Relaxed structures from a DFT study of vanadium on W's site in free-standing monolayer 2H-WTe2

They can include metastable forms and reference structures, such as a clean host or a free molecule. Learned potentials proposed many of the starting structures, and made any amorphous part.

A slab (Te72VW35, charge +1, net moment 4 μB), relaxed in HSE06:
108
Lattice="21.1208 0 0 -10.5604 18.2912 0 0 0 20" pbc="T T F"
Te -1.77 5.129 8.149
Te 5.235 17.262 8.149
Te 3.509 2.018 8.22
Te 7.041 2.027 8.203
Te 10.554 2.038 8.192
Te 14.063 2.031 8.212
Te 17.575 2.048 8.203
Te 1.753 5.105 8.159
Te 5.272 5.082 8.211
Te 8.794 5.083 8.209
Te 12.314 5.085 8.2
Te 15.835 5.098 8.212
Te -3.527 8.138 8.199
Te 0 8.128 8.228
Te 3.524 8.13 8.209
Te 7.041 8.129 8.186
Te 10.557 8.135 8.208
Te 14.073 8.133 8.193
Te -5.271 11.166 8.205
Te -1.749 11.178 8.194
Te 1.759 11.179 8.186
Te 5.282 11.175 8.207
Te 8.797 11.185 8.211
Te 12.327 11.18 8.202
Te -6.992 14.19 8.166
Te -3.506 14.219 8.216
Te 0.006 14.218 8.193
Te 3.523 14.228 8.229
Te 7.017 14.221 8.158
Te 10.568 14.241 8.217
Te -8.714 17.226 8.212
Te -5.223 17.252 8.164
Te -1.745 17.274 8.206
Te 1.749 17.278 8.198
Te -0.034 2.043 8.291
Te 8.774 17.298 8.288
W 10.565 0.017 10
W 17.434 0.013 10
W 5.281 3.041 10.001
W 8.8 3.039 10
W 12.299 3.053 10
W 15.825 3.059 10
W 1.786 3.15 10.001
W 19.267 3.189 10.001
W -3.497 6.11 10
W -0.005 6.054 10
W 3.488 6.085 10
W 7.032 6.115 10
W 10.56 6.099 10
W 14.067 6.113 10
W 5.3 9.135 10
W 8.782 9.144 10
W 15.83 9.135 10
W -1.778 9.159 10
W 1.774 9.167 10
W 12.328 9.152 10
W -7.028 12.2 10
W -3.504 12.177 10
W 0.01 12.19 10
W 3.51 12.171 10
W 7.035 12.228 9.999
W 10.57 12.198 10
W -8.703 15.164 10
W -5.286 15.248 10
W -1.736 15.238 10
W 8.729 15.168 10
W 1.739 15.253 10
W 5.318 15.271 9.999
V -10.415 18.206 10.002
W -6.921 18.243 10.001
W -3.519 18.278 10
W 3.52 18.267 10
Te -0.034 2.044 11.711
Te 8.773 17.297 11.713
Te 3.51 2.019 11.781
Te 7.041 2.027 11.798
Te 10.555 2.038 11.808
Te 14.063 2.03 11.788
Te 17.575 2.048 11.797
Te 1.754 5.106 11.842
Te 5.272 5.082 11.79
Te 8.794 5.083 11.791
Te 12.314 5.085 11.8
Te 15.835 5.098 11.788
Te -3.527 8.138 11.801
Te 0 8.128 11.772
Te 3.524 8.13 11.791
Te 7.041 8.13 11.813
Te 10.557 8.135 11.792
Te 14.073 8.133 11.807
Te -5.271 11.166 11.795
Te -1.749 11.178 11.806
Te 1.76 11.179 11.813
Te 5.283 11.175 11.792
Te 8.796 11.185 11.788
Te 12.326 11.181 11.798
Te -6.992 14.189 11.835
Te -3.505 14.218 11.784
Te 0.006 14.218 11.806
Te 3.523 14.228 11.771
Te 7.017 14.221 11.84
Te 10.567 14.242 11.782
Te -8.714 17.225 11.791
Te -5.222 17.252 11.837
Te -1.744 17.273 11.794
Te 1.75 17.278 11.801
Te -1.77 5.129 11.851
Te 5.235 17.262 11.851

A slab (Te72VW35, charge +1), relaxed in HSE06:
108
Lattice="21.1208 0 0 -10.5604 18.2912 0 0 0 20" pbc="T T F"
Te 3.533 2.038 8.205
Te 7.05 2.032 8.213
Te 10.565 2.034 8.187
Te 14.086 2.025 8.202
Te 17.624 2.02 8.233
Te -1.758 5.118 8.156
Te 1.764 5.112 8.178
Te 5.282 5.091 8.202
Te 8.803 5.081 8.202
Te 12.327 5.078 8.216
Te 15.851 5.08 8.203
Te -3.526 8.135 8.216
Te 0.001 8.134 8.217
Te 3.524 8.136 8.201
Te 7.044 8.129 8.201
Te 10.563 8.128 8.199
Te 14.08 8.126 8.188
Te -5.281 11.176 8.198
Te -1.76 11.183 8.19
Te 1.752 11.183 8.2
Te 5.275 11.172 8.199
Te 8.794 11.172 8.201
Te 12.325 11.172 8.216
Te -7.036 14.222 8.18
Te -3.528 14.231 8.227
Te -0.005 14.223 8.189
Te 3.514 14.221 8.212
Te 7.017 14.208 8.188
Te 10.562 14.215 8.2
Te -8.813 17.283 8.235
Te -5.273 17.273 8.174
Te -1.76 17.277 8.201
Te 1.753 17.276 8.217
Te 5.249 17.255 8.159
Te 8.785 17.255 8.244
Te 0.012 2.053 8.251
W 10.548 0.022 10
W 8.824 3.046 10
W 12.32 3.027 10
W 15.837 3.049 10
W 1.813 3.126 10
W 5.285 3.061 10
W -1.752 3.16 10
W -3.495 6.081 10
W -0.012 6.074 10
W 3.512 6.103 10
W 7.042 6.1 10
W 10.555 6.102 10
W 14.1 6.109 10
W 5.284 9.145 10
W 8.803 9.143 10
W 12.331 9.126 10
W 15.816 9.148 10
W -1.762 9.167 10
W 1.771 9.156 10
W -7.025 12.209 10
W -3.517 12.173 10
W -0.012 12.201 10
W 3.517 12.181 10
W 7.03 12.19 10
W 10.549 12.19 10
W -8.777 15.2 10
W -1.74 15.248 10
W 1.742 15.231 10
W 8.773 15.171 10
W -5.319 15.269 10
W 5.282 15.261 10
W 6.954 18.23 10
V -10.556 18.282 10
W -6.984 18.288 10
W -3.532 18.274 10
W 3.546 18.281 10
Te 0.012 2.053 11.748
Te 3.533 2.038 11.795
Te 7.05 2.032 11.787
Te 10.565 2.034 11.813
Te 14.086 2.025 11.799
Te 17.624 2.02 11.767
Te -1.758 5.118 11.844
Te 1.764 5.112 11.822
Te 5.282 5.091 11.798
Te 8.803 5.081 11.798
Te 12.327 5.078 11.784
Te 15.851 5.08 11.797
Te -3.526 8.135 11.784
Te 0.001 8.134 11.783
Te 3.524 8.136 11.799
Te 7.044 8.129 11.799
Te 10.563 8.128 11.801
Te 14.08 8.126 11.812
Te -5.281 11.176 11.802
Te -1.76 11.183 11.81
Te 1.752 11.183 11.8
Te 5.275 11.172 11.801
Te 8.794 11.172 11.799
Te 12.324 11.172 11.784
Te -7.036 14.222 11.82
Te -3.528 14.231 11.773
Te -0.004 14.223 11.811
Te 3.514 14.221 11.788
Te 7.017 14.208 11.812
Te 10.562 14.215 11.8
Te -8.814 17.283 11.765
Te -5.273 17.273 11.826
Te -1.76 17.277 11.799
Te 1.753 17.276 11.783
Te 5.249 17.255 11.841
Te 8.785 17.255 11.756

A slab (Te72VW35, net moment 1 μB), relaxed in HSE06:
108
Lattice="21.1208 0 0 -10.5604 18.2912 0 0 0 20" pbc="T T F"
Te 0.013 2.038 8.248
Te 3.531 2.035 8.187
Te 7.046 2.033 8.208
Te 10.561 2.033 8.196
Te 14.086 2.026 8.202
Te 17.623 2.02 8.235
Te -1.758 5.11 8.162
Te 1.762 5.099 8.202
Te 5.28 5.083 8.21
Te 8.803 5.082 8.199
Te 12.326 5.078 8.215
Te 15.85 5.079 8.203
Te -3.522 8.132 8.216
Te 0.002 8.134 8.21
Te 3.523 8.137 8.193
Te 7.041 8.129 8.206
Te 10.561 8.127 8.199
Te 14.081 8.129 8.196
Te -5.28 11.18 8.199
Te -1.762 11.183 8.196
Te 1.755 11.18 8.206
Te 5.274 11.171 8.193
Te 8.798 11.177 8.209
Te 12.323 11.173 8.208
Te -7.046 14.228 8.203
Te -3.524 14.229 8.21
Te -0.006 14.226 8.196
Te 3.516 14.222 8.209
Te 7.025 14.215 8.2
Te 10.564 14.216 8.186
Te -8.822 17.289 8.218
Te -5.284 17.28 8.203
Te -1.762 17.274 8.199
Te 1.757 17.275 8.215
Te 5.256 17.259 8.162
Te 8.802 17.261 8.246
W 3.529 0.023 10
W 10.549 0.01 9.999
W 5.276 3.042 10
W 12.322 3.031 9.999
W -1.748 3.144 10.001
W 1.816 3.078 9.999
W 8.812 3.054 9.999
W 15.836 3.05 10
W -3.5 6.08 10
W -0.022 6.09 10
W 3.518 6.121 9.999
W 7.047 6.095 9.999
W 10.556 6.1 9.999
W 14.097 6.105 10
W 1.771 9.146 9.999
W 5.275 9.149 9.999
W 8.806 9.141 9.999
W 12.322 9.133 9.999
W -1.756 9.162 9.999
W 15.827 9.151 10
W -7.033 12.193 9.999
W -3.519 12.188 9.999
W -0.01 12.2 9.999
W 3.525 12.185 9.999
W 7.019 12.183 9.998
W 10.564 12.201 9.998
W -5.289 15.248 9.999
W -1.754 15.245 9.999
W 1.748 15.231 9.999
W 8.803 15.18 9.998
W 12.305 15.225 9.999
W 5.275 15.265 9.998
W 6.965 18.233 10
V -10.538 18.278 10
W -3.515 18.286 9.999
W 3.545 18.284 9.999
Te 0.014 2.038 11.751
Te 3.531 2.035 11.812
Te 7.046 2.033 11.79
Te 10.561 2.033 11.802
Te 14.086 2.026 11.797
Te 17.623 2.019 11.766
Te -1.758 5.111 11.838
Te 1.763 5.099 11.797
Te 5.28 5.084 11.789
Te 8.803 5.082 11.8
Te 12.326 5.078 11.784
Te 15.849 5.079 11.797
Te -3.522 8.133 11.784
Te 0.002 8.135 11.789
Te 3.523 8.138 11.805
Te 7.041 8.13 11.792
Te 10.561 8.127 11.799
Te 14.081 8.129 11.803
Te -5.28 11.18 11.8
Te -1.762 11.184 11.803
Te 1.756 11.181 11.792
Te 5.275 11.172 11.804
Te 8.798 11.177 11.788
Te 12.322 11.173 11.79
Te -7.047 14.228 11.796
Te -3.524 14.229 11.789
Te -0.006 14.226 11.803
Te 3.517 14.222 11.788
Te 7.026 14.215 11.796
Te 10.562 14.217 11.811
Te -8.822 17.288 11.781
Te -5.283 17.28 11.796
Te -1.761 17.274 11.8
Te 1.757 17.275 11.783
Te 5.255 17.258 11.836
Te 8.802 17.259 11.753

A slab (Te72VW35, net moment 3 μB), relaxed in HSE06:
108
Lattice="21.1208 0 0 -10.5604 18.2912 0 0 0 20" pbc="T T F"
Te -1.768 5.122 8.145
Te 3.528 2.025 8.18
Te 7.044 2.03 8.208
Te 10.554 2.035 8.204
Te 14.069 2.027 8.205
Te 17.588 2.048 8.215
Te 1.755 5.074 8.206
Te 5.276 5.08 8.219
Te 8.798 5.084 8.195
Te 12.317 5.084 8.205
Te 15.837 5.095 8.214
Te -3.522 8.136 8.206
Te 0.005 8.126 8.223
Te 3.521 8.13 8.19
Te 7.039 8.129 8.197
Te 10.557 8.136 8.214
Te 14.076 8.134 8.19
Te -5.272 11.173 8.213
Te -1.752 11.177 8.19
Te 1.759 11.176 8.195
Te 5.281 11.173 8.212
Te 8.797 11.19 8.204
Te 12.325 11.184 8.203
Te -7 14.199 8.161
Te -3.506 14.224 8.211
Te 0.003 14.219 8.202
Te 3.521 14.227 8.22
Te 7.013 14.219 8.16
Te 10.571 14.251 8.232
Te -8.728 17.246 8.19
Te -5.247 17.268 8.21
Te -1.746 17.27 8.187
Te 1.749 17.277 8.203
Te 5.234 17.257 8.15
Te -0.028 2.021 8.277
Te 8.783 17.301 8.296
W 3.57 0.019 10
W 10.551 -0.001 9.999
W 17.433 0 10
W 5.268 3.029 10
W 12.315 3.047 9.999
W 1.817 3.052 10.001
W 8.8 3.061 9.999
W 15.821 3.054 10
W -1.825 3.184 10
W -3.492 6.1 10
W -0.032 6.068 10
W 3.506 6.119 10
W 7.052 6.103 9.999
W 10.552 6.093 9.999
W 14.071 6.119 9.999
W 5.278 9.13 9.999
W 15.827 9.135 9.999
W -1.766 9.163 9.999
W 1.782 9.154 9.999
W 8.784 9.158 9.999
W 12.335 9.153 9.999
W -7.036 12.21 10
W -3.496 12.185 9.999
W 0 12.184 9.999
W 3.511 12.181 9.999
W 7.039 12.223 9.999
W 10.565 12.192 10
W -8.694 15.195 10
W -5.288 15.22 10
W 1.75 15.248 9.999
W 8.716 15.176 10
W -1.745 15.252 9.999
W 5.305 15.261 9.999
V -10.38 18.225 10.003
W -3.48 18.279 9.999
W 3.521 18.273 9.999
Te -0.028 2.022 11.726
Te 8.78 17.3 11.707
Te 3.529 2.025 11.821
Te 7.045 2.031 11.79
Te 10.554 2.035 11.794
Te 14.069 2.027 11.794
Te 17.588 2.048 11.786
Te 1.756 5.075 11.794
Te 5.276 5.08 11.78
Te 8.798 5.084 11.804
Te 12.316 5.084 11.793
Te 15.837 5.095 11.785
Te -3.522 8.136 11.793
Te 0.005 8.127 11.776
Te 3.521 8.131 11.808
Te 7.039 8.129 11.801
Te 10.557 8.136 11.784
Te 14.076 8.134 11.809
Te -5.272 11.173 11.786
Te -1.752 11.177 11.809
Te 1.759 11.176 11.803
Te 5.281 11.173 11.786
Te 8.796 11.189 11.794
Te 12.325 11.183 11.796
Te -7 14.198 11.838
Te -3.506 14.223 11.788
Te 0.003 14.219 11.796
Te 3.521 14.226 11.779
Te 7.013 14.218 11.839
Te 10.57 14.251 11.769
Te -8.727 17.245 11.812
Te -5.246 17.268 11.79
Te -1.746 17.27 11.811
Te 1.749 17.277 11.796
Te 5.233 17.257 11.849
Te -1.768 5.123 11.855

A slab (Te72VW35, charge +2, net moment 1 μB), relaxed in HSE06:
108
Lattice="21.1208 0 0 -10.5604 18.2912 0 0 0 20" pbc="T T F"
Te 0.012 2.039 8.241
Te 3.535 2.042 8.167
Te 7.048 2.036 8.213
Te 10.563 2.034 8.19
Te 14.083 2.026 8.21
Te 17.615 2.028 8.219
Te -1.763 5.105 8.159
Te 1.765 5.091 8.206
Te 5.287 5.086 8.213
Te 8.805 5.084 8.198
Te 12.325 5.082 8.207
Te 15.846 5.083 8.201
Te -3.522 8.129 8.214
Te 0.004 8.129 8.215
Te 3.522 8.136 8.192
Te 7.043 8.131 8.189
Te 10.564 8.133 8.208
Te 14.077 8.128 8.187
Te -5.282 11.176 8.214
Te -1.76 11.178 8.189
Te 1.752 11.178 8.193
Te 5.28 11.168 8.207
Te 8.796 11.183 8.21
Te 12.325 11.181 8.201
Te -7.021 14.212 8.16
Te -3.519 14.23 8.216
Te -0.004 14.22 8.193
Te 3.514 14.224 8.224
Te 7.001 14.205 8.151
Te 10.563 14.242 8.22
Te -8.788 17.282 8.241
Te -5.269 17.275 8.208
Te -1.754 17.274 8.192
Te 1.751 17.28 8.206
Te 5.242 17.253 8.151
Te 8.765 17.256 8.271
V 0.023 0.012 10.004
W 10.548 0.013 10.001
W 3.561 0.054 10.003
W 5.262 3.037 10.002
W 12.313 3.041 10.001
W -1.754 3.135 10.002
W 1.826 3.057 10.002
W 8.821 3.053 10.001
W 15.844 3.056 10.001
W -3.501 6.076 10.001
W -0.029 6.074 10.001
W 3.522 6.119 10.001
W 7.055 6.115 10.001
W 10.559 6.095 10.001
W 14.092 6.108 10.001
W 5.286 9.128 10
W 8.788 9.143 10.001
W 15.818 9.133 10.001
W -1.758 9.163 10.001
W 1.775 9.157 10.001
W 12.336 9.151 10.001
W -7.049 12.221 10.002
W -3.505 12.187 10.001
W -0.009 12.189 10.001
W 3.511 12.171 10
W 7.031 12.226 10
W 10.568 12.194 10.001
W 8.71 15.15 10.001
W -8.723 15.205 10.002
W -5.314 15.229 10.002
W 1.735 15.247 10
W -1.742 15.25 10.001
W 5.31 15.26 10
W -3.5 18.283 10.002
W 3.542 18.267 10
W 6.913 18.261 10.001
Te 8.763 17.255 11.732
Te 0.012 2.04 11.764
Te 3.536 2.043 11.837
Te 7.049 2.036 11.79
Te 10.563 2.034 11.812
Te 14.083 2.026 11.791
Te 17.615 2.027 11.784
Te -1.764 5.105 11.844
Te 1.765 5.092 11.797
Te 5.287 5.087 11.789
Te 8.805 5.084 11.804
Te 12.325 5.082 11.794
Te 15.845 5.083 11.802
Te -3.522 8.129 11.789
Te 0.004 8.129 11.787
Te 3.522 8.136 11.809
Te 7.043 8.131 11.812
Te 10.563 8.133 11.793
Te 14.077 8.128 11.815
Te -5.282 11.176 11.789
Te -1.759 11.178 11.813
Te 1.752 11.179 11.807
Te 5.279 11.168 11.793
Te 8.795 11.183 11.792
Te 12.324 11.181 11.802
Te -7.021 14.211 11.844
Te -3.518 14.23 11.787
Te -0.003 14.22 11.808
Te 3.515 14.224 11.776
Te 7.001 14.204 11.849
Te 10.562 14.242 11.783
Te -8.788 17.282 11.765
Te -5.268 17.275 11.797
Te -1.753 17.274 11.81
Te 1.751 17.28 11.794
Te 5.241 17.253 11.849

A slab (Te72VW35, charge -1), relaxed in r2SCAN+rVV10:
108
Lattice="21.2283 0 0 -10.6142 18.3843 0 0 0 20" pbc="T T F"
Te 0 2.017 8.238
Te 3.535 2.042 8.198
Te 7.073 2.039 8.205
Te 10.614 2.041 8.202
Te 14.155 2.04 8.205
Te 17.693 2.042 8.198
Te -1.767 5.109 8.195
Te 1.766 5.109 8.195
Te 5.302 5.107 8.207
Te 8.844 5.106 8.203
Te 12.384 5.107 8.204
Te 15.926 5.107 8.207
Te -3.537 8.172 8.202
Te 0 8.17 8.208
Te 3.537 8.172 8.201
Te 7.075 8.172 8.203
Te 10.614 8.173 8.205
Te 14.154 8.172 8.203
Te -5.306 11.235 8.203
Te -1.768 11.235 8.2
Te 1.769 11.235 8.2
Te 5.307 11.235 8.202
Te 8.844 11.239 8.207
Te 12.386 11.239 8.208
Te -7.074 14.3 8.194
Te -3.539 14.299 8.206
Te 0.001 14.297 8.199
Te 3.54 14.299 8.205
Te 7.075 14.3 8.194
Te 10.615 14.301 8.2
Te -8.869 17.376 8.238
Te -5.308 17.36 8.194
Te -1.769 17.361 8.199
Te 1.769 17.361 8.199
Te 5.308 17.36 8.193
Te 8.869 17.377 8.237
V -0.001 0 10
W 3.564 0.006 9.999
W 17.664 0.006 9.999
W 1.788 3.085 10
W 5.302 3.06 10
W 8.845 3.063 9.999
W 12.382 3.063 9.999
W 15.926 3.061 10
W 19.44 3.086 10
W -3.529 6.134 10.001
W 0 6.123 10.001
W 3.528 6.134 10
W 7.076 6.13 10.001
W 10.614 6.127 10.001
W 14.152 6.13 10.001
W -5.305 9.193 10.001
W -1.771 9.197 10.001
W 1.772 9.197 10
W 5.305 9.193 10.001
W 8.843 9.192 10.002
W 12.386 9.192 10.002
W -7.067 12.262 10.001
W -3.534 12.252 10
W 0 12.256 9.999
W 3.536 12.253 9.999
W 7.068 12.262 10
W 10.614 12.261 10.001
W -5.311 15.321 9.999
W -1.764 15.32 9.998
W 1.766 15.32 9.998
W 5.312 15.322 9.999
W 8.837 15.295 10
W 12.393 15.294 10
W -3.538 18.374 9.998
W 0 18.381 9.998
W 3.538 18.374 9.998
Te 0 2.016 11.762
Te 3.535 2.041 11.801
Te 7.073 2.038 11.793
Te 10.614 2.04 11.796
Te 14.154 2.039 11.793
Te 17.692 2.041 11.801
Te -1.766 5.108 11.807
Te 1.766 5.108 11.806
Te 5.302 5.106 11.794
Te 8.843 5.105 11.797
Te 12.384 5.105 11.797
Te 15.926 5.106 11.794
Te -3.536 8.172 11.8
Te 0.001 8.171 11.793
Te 3.537 8.172 11.8
Te 7.074 8.171 11.799
Te 10.614 8.172 11.798
Te 14.154 8.171 11.8
Te -5.305 11.236 11.799
Te -1.767 11.237 11.8
Te 1.769 11.237 11.799
Te 5.306 11.236 11.798
Te 8.843 11.239 11.796
Te 12.386 11.239 11.796
Te -7.073 14.301 11.807
Te -3.538 14.3 11.793
Te 0.001 14.298 11.797
Te 3.539 14.3 11.792
Te 7.074 14.302 11.805
Te 10.615 14.302 11.801
Te -8.869 17.377 11.762
Te -5.307 17.36 11.804
Te -1.769 17.361 11.797
Te 1.769 17.361 11.797
Te 5.307 17.36 11.804
Te 8.868 17.377 11.762

A slab (Te72VW35, charge -1, net moment 2 μB), relaxed in r2SCAN+rVV10:
108
Lattice="21.2283 0 0 -10.6142 18.3843 0 0 0 20" pbc="T T F"
Te -1.77 5.15 8.136
Te 5.27 17.343 8.137
Te 3.541 2.028 8.188
Te 7.079 2.038 8.206
Te 10.611 2.042 8.2
Te 14.15 2.035 8.207
Te 17.694 2.041 8.223
Te 1.763 5.105 8.201
Te 5.3 5.101 8.214
Te 8.844 5.107 8.201
Te 12.384 5.107 8.207
Te 15.927 5.113 8.208
Te -3.538 8.175 8.21
Te 0.007 8.169 8.217
Te 3.542 8.173 8.194
Te 7.075 8.172 8.204
Te 10.614 8.172 8.201
Te 14.152 8.174 8.2
Te -5.296 11.233 8.196
Te -1.762 11.236 8.196
Te 1.77 11.235 8.2
Te 5.308 11.232 8.194
Te 8.847 11.244 8.213
Te 12.389 11.235 8.206
Te -7.063 14.287 8.203
Te -3.529 14.294 8.206
Te 0.003 14.293 8.197
Te 3.544 14.295 8.216
Te 7.076 14.306 8.201
Te 10.629 14.303 8.187
Te -8.803 17.339 8.17
Te -5.29 17.359 8.204
Te -1.762 17.355 8.195
Te 1.766 17.362 8.21
Te -0.024 2.025 8.285
Te 8.849 17.393 8.283
W 3.564 -0.001 10
W 10.605 0.001 10
W 5.299 3.043 10
W 1.824 3.083 10
W 8.849 3.066 10
W 12.377 3.057 10
W 15.913 3.07 10
W -1.822 3.215 10
W -3.505 6.122 10
W -0.031 6.105 10
W 3.525 6.146 10
W 7.079 6.129 10
W 10.611 6.13 10
W 14.155 6.138 10
W -5.312 9.2 10
W -1.768 9.206 10
W 1.788 9.197 10
W 5.303 9.195 10
W 8.846 9.191 10
W 12.384 9.188 10
W -7.055 12.243 10
W -3.527 12.247 10
W 3.544 12.239 10
W 0.001 12.256 10
W 7.056 12.259 10
W 10.628 12.274 10
W -8.831 15.298 10
W -5.297 15.315 10
W -1.755 15.317 10
W 1.76 15.313 10
W 8.859 15.265 10
W 5.312 15.359 10
V -10.441 18.284 10
W -3.515 18.374 10
W 3.561 18.36 10
W 6.922 18.355 9.999
Te -0.024 2.025 11.715
Te 8.849 17.393 11.716
Te 3.541 2.028 11.812
Te 7.079 2.038 11.795
Te 10.612 2.042 11.8
Te 14.15 2.035 11.792
Te 17.694 2.041 11.776
Te 1.763 5.105 11.8
Te 5.3 5.101 11.786
Te 8.844 5.107 11.799
Te 12.385 5.107 11.793
Te 15.927 5.113 11.792
Te -3.538 8.175 11.79
Te 0.007 8.169 11.783
Te 3.542 8.173 11.807
Te 7.075 8.172 11.796
Te 10.613 8.172 11.799
Te 14.152 8.174 11.801
Te -5.296 11.233 11.805
Te -1.762 11.236 11.805
Te 1.771 11.235 11.8
Te 5.308 11.232 11.806
Te 8.847 11.245 11.787
Te 12.389 11.236 11.794
Te -7.064 14.287 11.797
Te -3.529 14.294 11.795
Te 0.004 14.294 11.804
Te 3.544 14.295 11.784
Te 7.076 14.306 11.798
Te 10.629 14.304 11.812
Te -8.804 17.339 11.83
Te -5.29 17.359 11.797
Te -1.762 17.355 11.805
Te 1.766 17.362 11.79
Te -1.77 5.15 11.864
Te 5.27 17.343 11.862

A slab (Te72VW35, charge -1), relaxed in HSE06:
108
Lattice="21.1208 0 0 -10.5604 18.2912 0 0 0 20" pbc="T T F"
Te -0.001 1.999 8.243
Te 3.52 2.033 8.194
Te 7.04 2.031 8.206
Te 10.563 2.032 8.207
Te 14.084 2.028 8.213
Te 17.6 2.032 8.202
Te -1.759 5.081 8.199
Te 1.756 5.082 8.196
Te 5.277 5.084 8.208
Te 8.801 5.083 8.209
Te 12.323 5.081 8.212
Te 15.845 5.081 8.214
Te -3.52 8.13 8.209
Te 0 8.129 8.212
Te 3.52 8.132 8.207
Te 7.041 8.132 8.21
Te 10.561 8.132 8.213
Te 14.081 8.13 8.212
Te -5.28 11.177 8.209
Te -1.759 11.177 8.207
Te 1.759 11.178 8.207
Te 5.279 11.179 8.21
Te 8.797 11.182 8.214
Te 12.322 11.181 8.213
Te -7.04 14.226 8.196
Te -3.521 14.226 8.209
Te 0 14.225 8.206
Te 3.52 14.226 8.213
Te 7.037 14.228 8.202
Te 10.559 14.225 8.202
Te -8.828 17.289 8.24
Te -5.281 17.272 8.194
Te -1.759 17.274 8.203
Te 1.761 17.273 8.207
Te 5.281 17.271 8.201
Te 8.827 17.29 8.245
W 3.545 0.009 9.994
W 17.575 0.008 10.002
W 5.276 3.047 9.996
W 8.802 3.048 10.001
W 12.321 3.047 10.004
W 15.846 3.046 10.004
W 1.781 3.066 9.995
W 19.34 3.066 10
W -3.511 6.102 10.004
W 0 6.092 10.001
W 3.511 6.102 10
W 7.041 6.1 10.002
W 10.561 6.097 10.006
W 14.082 6.099 10.007
W -5.279 9.146 10.006
W -1.762 9.149 10.004
W 1.762 9.149 10.003
W 5.279 9.146 10.005
W 8.799 9.147 10.006
W 12.323 9.146 10.007
W -7.033 12.2 10.003
W -3.518 12.191 10.003
W -0.001 12.194 10.003
W 3.517 12.19 10.005
W 7.032 12.2 10.005
W 10.56 12.198 10.004
W -5.285 15.244 9.998
W -1.757 15.244 10
W 1.755 15.243 10.003
W 5.283 15.244 10.004
W 8.795 15.216 10.002
W 12.326 15.216 9.998
V -10.559 18.289 9.996
W -3.52 18.283 9.997
W 0 18.289 10.001
W 3.52 18.281 10.003
Te 0.002 1.997 11.749
Te 3.519 2.031 11.794
Te 7.036 2.029 11.789
Te 10.559 2.03 11.796
Te 14.084 2.027 11.795
Te 17.604 2.031 11.802
Te -1.755 5.078 11.804
Te 1.757 5.077 11.801
Te 5.275 5.079 11.79
Te 8.798 5.079 11.797
Te 12.322 5.079 11.8
Te 15.847 5.08 11.797
Te -3.518 8.13 11.801
Te 0.001 8.126 11.793
Te 3.519 8.128 11.798
Te 7.039 8.13 11.8
Te 10.56 8.131 11.8
Te 14.082 8.13 11.802
Te -5.279 11.18 11.799
Te -1.76 11.179 11.8
Te 1.758 11.178 11.801
Te 5.278 11.178 11.801
Te 8.798 11.184 11.797
Te 12.323 11.184 11.796
Te -7.039 14.232 11.802
Te -3.523 14.229 11.791
Te -0.003 14.227 11.798
Te 3.519 14.227 11.795
Te 7.039 14.231 11.806
Te 10.562 14.229 11.801
Te -8.827 17.292 11.75
Te -5.283 17.274 11.797
Te -1.762 17.275 11.795
Te 1.759 17.274 11.798
Te 5.283 17.273 11.805
Te 8.832 17.292 11.754

A slab (Te72VW35, charge -1, net moment 2 μB), relaxed in HSE06:
108
Lattice="21.1208 0 0 -10.5604 18.2912 0 0 0 20" pbc="T T F"
Te -1.765 5.127 8.141
Te 5.238 17.257 8.14
Te 3.523 2.017 8.193
Te 7.042 2.029 8.208
Te 10.555 2.033 8.202
Te 14.074 2.025 8.209
Te 17.601 2.034 8.232
Te 1.752 5.081 8.203
Te 5.27 5.076 8.217
Te 8.797 5.082 8.203
Te 12.319 5.082 8.211
Te 15.844 5.09 8.209
Te -3.523 8.137 8.212
Te 0.004 8.129 8.219
Te 3.521 8.133 8.196
Te 7.037 8.131 8.206
Te 10.557 8.132 8.203
Te 14.078 8.134 8.201
Te -5.271 11.176 8.198
Te -1.756 11.18 8.198
Te 1.759 11.179 8.203
Te 5.277 11.175 8.196
Te 8.799 11.189 8.217
Te 12.325 11.178 8.207
Te -7.028 14.213 8.205
Te -3.513 14.223 8.209
Te 0.001 14.222 8.198
Te 3.523 14.224 8.219
Te 7.036 14.233 8.202
Te 10.575 14.23 8.19
Te -8.755 17.249 8.172
Te -5.262 17.271 8.205
Te -1.754 17.268 8.198
Te 1.752 17.274 8.211
Te -0.024 2.017 8.289
Te 8.802 17.303 8.289
W 3.55 -0.001 10.001
W 10.55 0.003 10
W 5.272 3.029 10.001
W 12.311 3.041 10
W 1.817 3.071 10.001
W 8.802 3.053 10
W 15.823 3.059 10
W -1.81 3.202 10.001
W -3.494 6.097 10
W -0.033 6.078 10.001
W 3.503 6.117 10
W 7.041 6.098 10
W 10.554 6.101 10
W 14.083 6.109 10
W 5.274 9.149 10
W 8.799 9.144 10
W 12.318 9.142 10
W -1.761 9.16 10
W 1.775 9.151 10
W 15.833 9.153 10
W -7.022 12.18 10
W -3.511 12.185 10
W -0.002 12.195 10
W 3.523 12.178 10
W 7.014 12.199 9.999
W 10.574 12.21 9.999
W -8.786 15.217 10
W -5.272 15.238 10
W -1.748 15.24 10
W 1.747 15.237 10
W 8.811 15.181 9.999
W 5.282 15.281 9.999
V -10.382 18.187 10.002
W -3.498 18.282 10.001
W 3.534 18.269 10
W 6.883 18.259 10
Te -0.024 2.018 11.713
Te 8.8 17.301 11.713
Te 3.523 2.018 11.81
Te 7.042 2.029 11.793
Te 10.555 2.033 11.799
Te 14.074 2.025 11.791
Te 17.6 2.033 11.769
Te 1.752 5.082 11.798
Te 5.27 5.077 11.783
Te 8.797 5.083 11.797
Te 12.319 5.082 11.789
Te 15.843 5.09 11.791
Te -3.523 8.137 11.789
Te 0.004 8.129 11.781
Te 3.521 8.133 11.804
Te 7.037 8.131 11.793
Te 10.557 8.132 11.797
Te 14.078 8.134 11.799
Te -5.271 11.176 11.802
Te -1.755 11.18 11.802
Te 1.759 11.179 11.797
Te 5.278 11.175 11.804
Te 8.799 11.189 11.782
Te 12.324 11.178 11.792
Te -7.029 14.212 11.795
Te -3.513 14.222 11.792
Te 0.001 14.222 11.802
Te 3.523 14.224 11.781
Te 7.037 14.233 11.797
Te 10.574 14.23 11.808
Te -8.755 17.247 11.83
Te -5.261 17.271 11.797
Te -1.754 17.268 11.802
Te 1.753 17.274 11.789
Te -1.765 5.128 11.86
Te 5.238 17.257 11.86
